Relaxed surfaces of Ta4Mo3Nb (Pmmm)

Miller indices refer to the conventional cell with roughly a = 3.2 Å, b = 4.6 Å, c = 9.2 Å. A slab's termination, or an adsorbate's site, needn't be the most stable one. Unless it was free, the lattice is the bulk crystal's, which may come from another functional.

A (001) slab (3 Mo, 1 Nb and 4 Ta atoms), relaxed in RPBE with the first 4 atoms held:
8
Lattice="3.2639 0 0 0 4.6249 0 0 0 21.8355" pbc="T T F"
Mo 1.632 0 6.279
Ta 0 2.312 6.342
Ta 0 0 8.513
Mo 1.632 2.312 8.513
Mo 1.632 0 10.825
Ta 0 2.312 10.801
Ta 0 0 13.009
Nb 1.632 2.312 13.146

A (001) slab (3 Mo, 1 Nb and 4 Ta atoms), relaxed in RPBE with the first 4 atoms held:
8
Lattice="3.2639 0 0 0 4.6249 0 0 0 21.8355" pbc="T T F"
Nb 1.632 2.312 6.214
Ta 0 0 6.336
Mo 1.632 0 8.509
Ta 0 2.312 8.579
Ta 0 0 10.845
Mo 1.632 2.312 10.844
Ta 0 2.312 13.013
Mo 1.632 0 13.076

A (001) slab with H added as an adsorbate (1 H, 12 Mo, 4 Nb and 16 Ta atoms), relaxed in RPBE with the first 16 atoms held:
33
Lattice="6.5279 4.6249 0 -6.5279 4.6249 0 0 0 21.8355" pbc="T T F"
Ta -3.264 2.312 6.342
Ta 0 2.312 6.342
Ta 3.264 2.312 6.342
Mo -4.896 4.625 6.279
Mo -1.632 4.625 6.279
Mo 1.632 4.625 6.279
Mo 4.896 4.625 6.279
Ta 0 6.937 6.342
Ta 0 0 8.513
Mo -1.632 2.312 8.513
Mo 1.632 2.312 8.513
Ta -3.264 4.625 8.513
Ta 0 4.625 8.513
Ta 3.264 4.625 8.513
Mo -1.632 6.937 8.513
Mo 1.632 6.937 8.513
Ta -3.269 2.315 10.798
Ta 0 2.318 10.812
Ta 3.269 2.315 10.798
Mo -4.899 4.625 10.824
Mo -1.635 4.627 10.828
Mo 1.635 4.627 10.828
Mo 4.899 4.625 10.824
Ta 0 6.934 10.802
Ta -3.274 4.625 13.001
Ta 3.274 4.625 13.001
Ta 0 4.662 12.997
Ta 0 9.244 13.003
Nb -1.632 2.332 13.175
Nb 1.632 2.332 13.175
Nb -1.648 6.934 13.152
Nb 1.648 6.934 13.152
H 0 1.601 14.222

A (001) slab with H added as an adsorbate (1 H, 12 Mo, 4 Nb and 16 Ta atoms), relaxed in RPBE with the first 16 atoms held:
33
Lattice="6.5279 4.6249 0 -6.5279 4.6249 0 0 0 21.8355" pbc="T T F"
Nb -1.632 2.312 6.214
Nb 1.632 2.312 6.214
Nb -1.632 6.937 6.214
Nb 1.632 6.937 6.214
Ta 0 0 6.336
Ta -3.264 4.625 6.336
Ta 0 4.625 6.336
Ta 3.264 4.625 6.336
Mo -4.896 4.625 8.509
Mo -1.632 4.625 8.509
Mo 1.632 4.625 8.509
Mo 4.896 4.625 8.509
Ta -3.264 2.312 8.579
Ta 0 2.312 8.579
Ta 3.264 2.312 8.579
Ta 0 6.937 8.579
Mo -1.63 2.315 10.843
Ta -3.266 4.622 10.848
Ta -0.004 4.629 10.847
Ta 3.268 4.629 10.847
Mo -1.633 6.94 10.843
Mo 1.632 6.932 10.846
Ta 0.002 9.247 10.848
Mo 1.632 2.318 10.858
Ta -3.245 2.314 13.027
Ta 0.013 2.333 13.034
Ta 3.251 2.333 13.034
Ta -0.019 6.939 13.027
Mo -4.896 4.593 13.06
Mo -1.634 4.618 13.069
Mo 4.898 4.618 13.069
Mo 1.632 4.681 13.065
H 1.632 1.587 14.123
